Relaxed structures: Fm-3m KI(110) on P63/mmc WSe2(0001)

3 cells of KI(110) on 11 of WSe2(0001), with [1-1-2] along [5-4-10]; the film is strained by +2.9% and −3.5% in the plane and +1.0% along its normal. The learned potential PET-MAD placed the film on the substrate, for up to three pairs of terminations. DFT then relaxed up to 6 Å on each side of the interface, with the rest of the substrate held and the rest of the film rigid, and the same atoms of each slab alone.

The interface (24 I, 24 K, 88 Se and 44 W atoms), relaxed in r2SCAN+rVV10:
180
Lattice="-1.6497 8.5719 0 -11.5476 -2.8573 0 0 0 57.6" pbc="T T F"
Se -9.892 -1.912 6.82
Se -11.541 0.946 6.82
Se -8.242 0.946 6.82
Se -4.943 0.946 6.82
Se -1.643 0.946 6.82
Se -9.892 3.803 6.82
Se -6.592 3.803 6.82
Se -3.293 3.803 6.82
Se -8.242 6.66 6.82
Se -4.943 6.66 6.82
Se -1.643 6.66 6.82
W -11.544 -0.959 8.484
W -8.245 -0.959 8.484
W -4.945 -0.959 8.484
W -9.894 1.898 8.484
W -6.595 1.898 8.484
W -3.296 1.898 8.484
W -11.544 4.755 8.484
W -8.245 4.755 8.484
W -4.945 4.755 8.484
W -1.646 4.755 8.484
W -3.296 7.613 8.484
Se -9.894 -1.912 10.144
Se -11.544 0.945 10.144
Se -8.245 0.945 10.144
Se -4.945 0.945 10.144
Se -1.646 0.945 10.144
Se -9.894 3.803 10.144
Se -6.595 3.802 10.144
Se -3.296 3.802 10.144
Se -8.245 6.66 10.144
Se -4.945 6.66 10.144
Se -1.646 6.66 10.144
Se -11.548 -0.952 13.46
Se -8.248 -0.952 13.46
Se -4.949 -0.952 13.46
Se -9.898 1.905 13.46
Se -6.599 1.905 13.46
Se -3.299 1.905 13.46
Se -11.548 4.762 13.46
Se -8.248 4.762 13.46
Se -4.949 4.762 13.46
Se -1.65 4.762 13.46
Se -3.299 7.619 13.46
W -9.898 -1.905 15.126
W -11.548 0.952 15.126
W -8.248 0.952 15.126
W -4.949 0.952 15.126
W -1.65 0.952 15.126
W -9.898 3.81 15.126
W -6.599 3.81 15.126
W -3.299 3.81 15.126
W -8.248 6.667 15.126
W -4.949 6.667 15.126
W -1.65 6.667 15.126
Se -11.548 -0.952 16.793
Se -8.248 -0.952 16.793
Se -4.949 -0.952 16.793
Se -9.898 1.905 16.793
Se -6.599 1.905 16.793
Se -3.299 1.905 16.793
Se -11.548 4.762 16.793
Se -8.248 4.762 16.793
Se -4.949 4.762 16.793
Se -1.65 4.762 16.793
Se -3.299 7.619 16.793
Se -9.898 -1.905 20.002
Se -11.548 0.952 20.002
Se -8.248 0.952 20.002
Se -4.949 0.952 20.002
Se -1.65 0.952 20.002
Se -9.898 3.81 20.002
Se -6.599 3.81 20.002
Se -3.299 3.81 20.002
Se -8.248 6.667 20.002
Se -4.949 6.667 20.002
Se -1.65 6.667 20.002
W -11.548 -0.952 21.668
W -8.248 -0.952 21.668
W -4.949 -0.952 21.668
W -9.898 1.905 21.668
W -6.599 1.905 21.668
W -3.299 1.905 21.668
W -11.548 4.762 21.668
W -8.248 4.762 21.668
W -4.949 4.762 21.668
W -1.65 4.762 21.668
W -3.299 7.619 21.668
Se -9.898 -1.905 23.334
Se -11.548 0.952 23.334
Se -8.248 0.952 23.334
Se -4.949 0.952 23.334
Se -1.65 0.952 23.334
Se -9.898 3.81 23.334
Se -6.599 3.81 23.334
Se -3.299 3.81 23.334
Se -8.248 6.667 23.334
Se -4.949 6.667 23.334
Se -1.65 6.667 23.334
Se -11.558 -0.957 26.619
Se -8.262 -0.96 26.62
Se -4.961 -0.949 26.62
Se -9.91 1.91 26.617
Se -6.606 1.901 26.612
Se -3.308 1.9 26.619
Se -11.558 4.76 26.619
Se -8.26 4.759 26.615
Se -4.957 4.752 26.618
Se -1.664 4.76 26.624
Se -3.306 7.618 26.616
W -9.913 -1.913 28.289
W -11.557 0.95 28.28
W -1.662 0.948 28.288
W -8.258 0.951 28.275
W -4.959 0.957 28.29
W -9.909 3.815 28.291
W -6.613 3.802 28.281
W -3.31 3.798 28.29
W -8.258 6.661 28.282
W -4.958 6.662 28.274
W -1.658 6.668 28.287
Se -11.558 -0.951 29.948
Se -8.261 -0.952 29.949
Se -4.954 -0.954 29.948
Se -9.903 1.904 29.946
Se -6.619 1.901 29.948
Se -8.251 4.76 29.949
Se -4.965 4.758 29.947
Se -3.315 7.611 29.947
Se -3.304 1.897 29.962
Se -11.559 4.761 29.963
Se -1.659 4.76 29.956
K -6.519 -1.095 33.228
K -10.934 0.816 33.228
I -0.703 0.354 33.319
I -5.09 2.288 33.294
I -9.587 4.128 33.319
K -3.721 5.619 33.257
I -8.702 -0.119 35.673
K -2.924 1.304 35.737
K -7.325 3.21 35.717
I -1.553 4.634 35.698
I -5.955 6.544 35.67
K -11.729 5.115 35.759
K -6.501 -1.076 38.251
I -0.728 0.352 38.251
K -10.901 0.829 38.251
I -5.127 2.257 38.251
I -9.526 4.162 38.251
K -3.752 5.591 38.251
I -8.701 -0.124 40.755
K -2.927 1.305 40.755
K -7.326 3.21 40.755
I -1.553 4.638 40.755
K -11.725 5.115 40.755
I -5.952 6.543 40.755
K -6.501 -1.076 43.26
I -0.728 0.352 43.26
K -10.901 0.829 43.26
I -5.127 2.257 43.26
I -9.526 4.162 43.26
K -3.752 5.591 43.26
I -8.701 -0.124 45.764
K -2.927 1.305 45.764
K -7.326 3.21 45.764
I -1.553 4.638 45.764
K -11.725 5.115 45.764
I -5.952 6.543 45.764
K -6.496 -1.069 48.329
I -0.728 0.358 48.286
K -10.895 0.836 48.329
I -5.128 2.263 48.286
I -9.527 4.168 48.286
K -3.747 5.598 48.329
K -2.931 1.308 50.694
K -7.33 3.213 50.694
K -11.73 5.118 50.694
I -8.699 -0.121 50.797
I -1.55 4.641 50.797
I -5.949 6.546 50.797

The strained slab of Fm-3m KI(110) alone (24 I and 24 K atoms), relaxed in r2SCAN+rVV10:
48
Lattice="-1.6497 8.5719 0 -11.5476 -2.8573 0 0 0 30.72" pbc="T T F"
I -0.721 0.353 6.571
I -5.12 2.258 6.571
I -9.519 4.163 6.571
K -6.5 -1.077 6.674
K -10.899 0.827 6.674
K -3.751 5.589 6.674
K -2.921 1.304 9.037
K -7.32 3.209 9.037
K -11.719 5.114 9.037
I -8.697 -0.122 9.081
I -1.549 4.64 9.081
I -5.948 6.545 9.081
K -6.496 -1.079 11.603
I -0.723 0.35 11.603
K -10.896 0.826 11.603
I -5.122 2.254 11.603
I -9.521 4.159 11.603
K -3.747 5.588 11.603
I -8.696 -0.127 14.107
K -2.922 1.302 14.107
K -7.321 3.207 14.107
I -1.548 4.636 14.107
K -11.72 5.112 14.107
I -5.947 6.54 14.107
K -6.496 -1.079 16.611
I -0.723 0.35 16.611
K -10.896 0.826 16.611
I -5.122 2.254 16.611
I -9.521 4.159 16.611
K -3.747 5.588 16.611
I -8.696 -0.127 19.116
K -2.922 1.302 19.116
K -7.321 3.207 19.116
I -1.548 4.636 19.116
K -11.72 5.112 19.116
I -5.947 6.54 19.116
I -0.723 0.355 21.638
I -5.123 2.26 21.638
I -9.522 4.165 21.638
K -6.491 -1.072 21.681
K -10.89 0.833 21.681
K -3.742 5.595 21.681
K -2.926 1.305 24.046
K -7.325 3.21 24.046
K -11.725 5.115 24.046
I -8.694 -0.124 24.149
I -1.545 4.638 24.149
I -5.944 6.543 24.149
